Relaxed structures from a DFT study of Sr on Hf's site next to interstitial H in HfO2 (P21/c)

They can include metastable forms, forms that only their symmetry keeps from distorting, and reference structures, such as a clean host or a free molecule. Many lattices were held, and may come from another functional. Learned potentials proposed many of the starting structures, and made any amorphous part.

A supercell with the defect (1 H, 31 Hf, 64 O and 1 Sr atoms, charge -1), relaxed in r2SCAN:
97
Lattice="1.7293 0 -10.4475 9.3624 0 5.2101 -5.1136 -10.3633 0.0068" pbc="T T T"
O -1.326 -8.64 -9.626
Hf 0.401 -2.365 -9.352
Hf -2.479 -10.153 -8.896
O -0.851 -6.075 -8.632
O 4.34 -0.89 -8.649
O 0.998 -9.131 -8.065
O 1.414 -6.354 -7.887
O 1.044 -3.789 -7.943
O 1.557 -1.32 -7.733
O -1.749 -9.511 -7.002
O 3.339 -4.358 -6.998
Hf -0.061 -5.37 -6.758
Hf 5.117 -5.392 -6.756
Hf 5.106 -0.188 -6.746
H 8.026 -0.148 -6.41
Sr 2.172 -7.864 -6.333
Hf 2.2 -2.792 -6.325
Hf 7.312 -2.835 -6.321
O -1.211 -6.93 -6.057
O 3.946 -1.735 -6.051
O 4.214 -6.961 -6.024
O 0.626 -3.851 -5.36
O 5.752 -9.16 -5.321
O 5.728 -3.914 -5.342
O 0.473 -9.205 -5.205
O 6.367 -6.415 -5.102
O 6.295 -1.264 -5.138
O 1.118 -1.224 -5.134
O 0.945 -6.28 -5.049
O -2.234 -8.591 -4.385
O 8.053 -3.461 -4.424
O 2.923 -3.411 -4.397
O 2.974 -8.658 -4.192
Hf -0.451 -2.38 -4.166
Hf 4.667 -2.358 -4.156
Hf -0.458 -7.559 -4.138
Hf 4.654 -7.566 -4.125
Hf -3.352 -10.128 -3.71
Hf 1.731 -10.12 -3.663
Hf 6.857 -4.965 -3.71
Hf 1.745 -4.936 -3.704
O 3.482 -6.011 -3.459
O 3.494 -0.825 -3.457
O -1.641 -6.042 -3.417
O 8.589 -0.875 -3.424
O 0.17 -9.004 -2.67
O 5.326 -9.04 -2.697
O 0.178 -3.849 -2.721
O 5.276 -3.836 -2.728
O 0.689 -6.523 -2.495
O 5.769 -6.518 -2.504
O 0.74 -1.373 -2.522
O 5.773 -1.338 -2.514
O -2.649 -9.519 -1.784
O 2.485 -4.352 -1.776
O 7.58 -4.313 -1.8
O 2.442 -9.571 -1.693
Hf -0.881 -5.418 -1.531
Hf 4.22 -5.407 -1.535
Hf 4.205 -0.204 -1.543
Hf 9.327 -0.213 -1.534
Hf 1.31 -7.984 -1.076
Hf 6.43 -7.986 -1.094
Hf 1.344 -2.843 -1.073
Hf 6.421 -2.806 -1.103
O -2.043 -6.94 -0.822
O 3.062 -6.943 -0.82
O 8.167 -1.755 -0.842
O 3.063 -1.748 -0.83
O -0.238 -9.122 -0.129
O 4.84 -9.098 -0.101
O -0.242 -3.947 -0.106
O 4.863 -3.93 -0.122
O 0.264 -6.45 0.077
O 5.354 -6.429 0.095
O 0.28 -1.287 0.1
O 5.356 -1.263 0.089
O 2.067 -3.442 0.822
O 7.172 -3.445 0.804
O 2.02 -8.597 0.919
Hf -1.334 -7.553 1.089
Hf 3.782 -7.551 1.093
Hf 3.785 -2.381 1.086
Hf 0.87 -10.187 1.465
Hf 0.865 -4.974 1.522
Hf 6.012 -4.971 1.51
O 2.622 -6.018 1.782
O 7.79 -0.843 1.75
O 4.411 -9.042 2.517
O 4.459 -3.84 2.486
O 4.943 -6.525 2.692
O 4.957 -1.354 2.707
O 6.747 -4.345 3.421
O 1.602 -9.811 3.519
Hf 8.632 -0.281 3.679
Hf 5.555 -7.969 4.155
O 7.339 -1.757 4.379

A supercell with the defect (1 H, 31 Hf, 64 O and 1 Sr atoms, charge -1), relaxed in HSE06:
97
Lattice="1.7293 0 -10.4475 9.3624 0 5.2101 -5.1136 -10.3633 0.0068" pbc="T T T"
O -1.313 -8.658 -9.644
Hf 0.396 -2.363 -9.351
Hf -2.474 -10.151 -8.895
O -0.863 -6.095 -8.611
O 4.33 -0.905 -8.631
O 1.006 -9.132 -8.071
O 1.055 -3.786 -7.952
O 1.406 -6.347 -7.882
O 1.548 -1.315 -7.727
O -1.737 -9.492 -7.019
O 3.353 -4.331 -7.022
Hf -0.067 -5.371 -6.757
Hf 5.114 -5.39 -6.758
Hf 5.103 -0.187 -6.743
H 8.037 -0.139 -6.431
Sr 2.172 -7.863 -6.332
Hf 2.204 -2.792 -6.327
Hf 7.316 -2.834 -6.32
O -1.225 -6.911 -6.036
O 4.185 -6.915 -5.988
O 3.935 -1.716 -6.032
O 5.74 -3.915 -5.351
O 0.636 -3.85 -5.368
O 5.763 -9.156 -5.332
O 0.48 -9.204 -5.206
O 6.361 -6.424 -5.094
O 6.284 -1.27 -5.129
O 1.106 -1.225 -5.127
O 0.936 -6.28 -5.042
O -2.226 -8.607 -4.401
O 8.066 -3.482 -4.443
O 2.935 -3.432 -4.418
O 2.993 -8.687 -4.215
Hf -0.455 -2.381 -4.169
Hf 4.663 -2.358 -4.156
Hf -0.464 -7.559 -4.138
Hf 4.647 -7.564 -4.123
Hf -3.348 -10.128 -3.71
Hf 1.736 -10.119 -3.663
Hf 6.863 -4.969 -3.713
Hf 1.748 -4.937 -3.704
O -1.653 -6.061 -3.398
O 3.464 -6.034 -3.432
O 8.578 -0.896 -3.404
O 3.484 -0.842 -3.441
O 0.18 -9.005 -2.674
O 5.338 -9.041 -2.703
O 0.188 -3.852 -2.73
O 5.287 -3.84 -2.737
O 0.678 -6.522 -2.487
O 5.757 -6.516 -2.496
O 0.733 -1.372 -2.514
O 5.762 -1.338 -2.506
O -2.637 -9.503 -1.802
O 2.496 -4.332 -1.794
O 7.594 -4.294 -1.822
O 2.455 -9.552 -1.712
Hf -0.884 -5.418 -1.532
Hf 4.215 -5.408 -1.534
Hf 4.202 -0.205 -1.544
Hf 9.324 -0.214 -1.534
Hf 1.311 -7.985 -1.074
Hf 6.432 -7.986 -1.094
Hf 1.349 -2.843 -1.073
Hf 6.424 -2.808 -1.105
O -2.052 -6.923 -0.803
O 3.049 -6.925 -0.799
O 3.052 -1.73 -0.811
O 8.155 -1.738 -0.825
O -0.228 -9.124 -0.135
O 4.849 -9.095 -0.108
O -0.229 -3.946 -0.114
O 4.874 -3.928 -0.131
O 0.254 -6.454 0.085
O 5.343 -6.43 0.104
O 0.269 -1.287 0.105
O 5.348 -1.267 0.099
O 2.08 -3.461 0.803
O 7.186 -3.467 0.781
O 2.03 -8.616 0.902
Hf -1.337 -7.552 1.091
Hf 3.777 -7.551 1.093
Hf 3.78 -2.38 1.086
Hf 0.871 -10.189 1.463
Hf 0.866 -4.973 1.523
Hf 6.017 -4.971 1.51
O 2.607 -6.039 1.803
O 7.78 -0.865 1.767
O 4.419 -9.046 2.51
O 4.471 -3.839 2.477
O 4.93 -6.524 2.699
O 4.948 -1.35 2.717
O 6.758 -4.327 3.403
O 1.609 -9.799 3.503
Hf 8.631 -0.282 3.677
Hf 5.562 -7.969 4.157
O 7.326 -1.738 4.397

A supercell with the defect (1 H, 31 Hf, 64 O and 1 Sr atoms, charge -1), relaxed in PBEsol:
97
Lattice="1.7293 0 -10.4475 9.3624 0 5.2101 -5.1136 -10.3633 0.0068" pbc="T T T"
O -1.326 -8.638 -9.626
Hf 0.402 -2.359 -9.35
Hf -2.48 -10.148 -8.895
O -0.853 -6.076 -8.629
O 4.337 -0.89 -8.647
O 0.996 -9.129 -8.065
O 1.417 -6.358 -7.883
O 1.045 -3.789 -7.941
O 1.556 -1.321 -7.735
O -1.745 -9.508 -7.004
O 3.344 -4.354 -7.002
Hf -0.059 -5.375 -6.757
Hf 5.119 -5.397 -6.755
Hf 5.11 -0.191 -6.744
H 8.047 -0.214 -6.437
Sr 2.17 -7.875 -6.329
Hf 2.2 -2.797 -6.326
Hf 7.307 -2.841 -6.32
O -1.214 -6.927 -6.052
O 4.204 -6.959 -6.019
O 3.943 -1.731 -6.048
O 0.628 -3.855 -5.357
O 5.752 -9.158 -5.32
O 5.727 -3.914 -5.34
O 0.474 -9.204 -5.203
O 6.365 -6.412 -5.104
O 0.948 -6.284 -5.052
O 6.292 -1.264 -5.138
O 1.118 -1.224 -5.135
O -2.231 -8.591 -4.387
O 8.056 -3.463 -4.427
O 2.926 -3.412 -4.4
O 2.98 -8.658 -4.194
Hf -0.449 -2.375 -4.165
Hf 4.668 -2.351 -4.155
Hf -0.456 -7.554 -4.136
Hf 4.658 -7.56 -4.123
Hf -3.355 -10.123 -3.71
Hf 1.731 -10.113 -3.666
Hf 6.856 -4.959 -3.709
Hf 1.744 -4.931 -3.704
O 3.481 -6.011 -3.454
O 3.491 -0.825 -3.454
O -1.644 -6.043 -3.413
O 8.586 -0.876 -3.42
O 0.171 -9.003 -2.668
O 5.327 -9.039 -2.695
O 0.178 -3.848 -2.719
O 5.276 -3.834 -2.725
O 0.689 -6.523 -2.497
O 5.771 -6.517 -2.504
O 0.74 -1.373 -2.523
O 5.773 -1.337 -2.514
O -2.648 -9.518 -1.785
O 2.487 -4.351 -1.778
O 7.584 -4.31 -1.804
O 2.446 -9.568 -1.698
Hf -0.878 -5.421 -1.53
Hf 4.223 -5.41 -1.534
Hf 4.207 -0.208 -1.542
Hf 9.33 -0.217 -1.533
Hf 1.309 -7.988 -1.076
Hf 6.429 -7.99 -1.093
Hf 1.341 -2.846 -1.074
Hf 6.418 -2.809 -1.103
O -2.046 -6.939 -0.82
O 3.06 -6.94 -0.817
O 8.164 -1.753 -0.84
O 3.059 -1.746 -0.827
O -0.24 -9.121 -0.128
O 4.841 -9.098 -0.1
O -0.243 -3.945 -0.105
O 4.864 -3.929 -0.12
O 0.263 -6.448 0.078
O 5.354 -6.427 0.095
O 0.276 -1.285 0.099
O 5.354 -1.262 0.088
O 2.069 -3.443 0.82
O 7.175 -3.445 0.801
O 2.023 -8.598 0.913
Hf -1.332 -7.549 1.091
Hf 3.784 -7.544 1.093
Hf 3.785 -2.376 1.086
Hf 0.868 -10.181 1.464
Hf 0.863 -4.969 1.523
Hf 6.01 -4.965 1.51
O 2.619 -6.019 1.786
O 7.789 -0.843 1.752
O 4.41 -9.039 2.518
O 4.459 -3.839 2.488
O 4.942 -6.525 2.691
O 4.956 -1.355 2.707
O 6.75 -4.342 3.42
O 1.595 -9.819 3.517
Hf 8.634 -0.277 3.679
Hf 5.554 -7.971 4.155
O 7.327 -1.746 4.384

A supercell with the defect (1 H, 31 Hf, 64 O and 1 Sr atoms, charge -1), relaxed in RPBE:
97
Lattice="1.7293 0 -10.4475 9.3624 0 5.2101 -5.1136 -10.3633 0.0068" pbc="T T T"
O -1.354 -8.598 -9.586
Hf 0.405 -2.365 -9.354
Hf -2.481 -10.155 -8.895
O -0.823 -6.029 -8.672
O 4.366 -0.851 -8.688
O 0.989 -9.122 -8.048
O 1.429 -6.372 -7.889
O 1.029 -3.791 -7.932
O 1.569 -1.33 -7.743
O -1.776 -9.553 -6.962
O 3.304 -4.419 -6.944
Hf -0.054 -5.371 -6.76
Hf 5.116 -5.401 -6.751
Hf 5.112 -0.185 -6.748
H 8.011 -0.212 -6.4
Sr 2.182 -7.864 -6.33
Hf 2.199 -2.795 -6.322
Hf 7.306 -2.84 -6.32
O 4.268 -7.05 -6.093
O -1.183 -6.969 -6.096
O 3.974 -1.778 -6.092
O 5.739 -9.173 -5.304
O 0.612 -3.858 -5.347
O 5.709 -3.916 -5.33
O 0.468 -9.202 -5.203
O 6.313 -1.251 -5.151
O 6.374 -6.397 -5.113
O 0.965 -6.283 -5.063
O 1.134 -1.22 -5.145
O 2.897 -3.365 -4.357
O 8.026 -3.419 -4.385
O -2.255 -8.551 -4.348
Hf -0.451 -2.376 -4.163
Hf 4.669 -2.354 -4.158
O 2.937 -8.594 -4.141
Hf -0.451 -7.557 -4.141
Hf 4.659 -7.569 -4.132
Hf -3.355 -10.125 -3.71
Hf 1.729 -10.114 -3.664
Hf 6.851 -4.959 -3.703
Hf 1.743 -4.935 -3.705
O -1.614 -5.999 -3.457
O 3.517 -5.962 -3.515
O 3.518 -0.784 -3.492
O 8.615 -0.829 -3.465
O 0.154 -8.998 -2.662
O 5.311 -9.035 -2.69
O 0.162 -3.841 -2.71
O 5.258 -3.825 -2.714
O 0.707 -6.526 -2.509
O 5.785 -6.523 -2.517
O 0.753 -1.376 -2.533
O 5.789 -1.339 -2.526
O 7.55 -4.356 -1.754
O -2.676 -9.557 -1.745
O 2.417 -9.611 -1.654
O 2.459 -4.396 -1.739
Hf -0.879 -5.418 -1.534
Hf 4.226 -5.405 -1.54
Hf 4.206 -0.203 -1.542
Hf 9.33 -0.211 -1.536
Hf 1.311 -7.983 -1.078
Hf 6.429 -7.985 -1.093
Hf 1.339 -2.844 -1.073
Hf 6.417 -2.802 -1.1
O -2.024 -6.978 -0.861
O 3.088 -6.979 -0.859
O 3.087 -1.789 -0.868
O 8.192 -1.792 -0.88
O -0.254 -9.121 -0.119
O 4.827 -9.102 -0.092
O -0.26 -3.951 -0.095
O 4.847 -3.935 -0.111
O 0.278 -6.442 0.067
O 5.369 -6.423 0.082
O 0.296 -1.285 0.092
O 5.368 -1.254 0.078
O 7.143 -3.396 0.846
O 2.039 -3.404 0.864
O 1.997 -8.557 0.954
Hf -1.331 -7.554 1.088
Hf 3.785 -7.549 1.093
Hf 3.789 -2.383 1.085
Hf 0.869 -10.18 1.468
Hf 0.864 -4.977 1.522
Hf 6.007 -4.97 1.51
O 2.65 -5.975 1.744
O 7.811 -0.796 1.718
O 4.398 -9.033 2.525
O 4.439 -3.84 2.5
O 4.963 -6.527 2.679
O 4.973 -1.362 2.694
O 6.721 -4.383 3.459
O 1.579 -9.838 3.564
Hf 8.634 -0.277 3.679
Hf 5.546 -7.966 4.154
O 7.363 -1.798 4.341
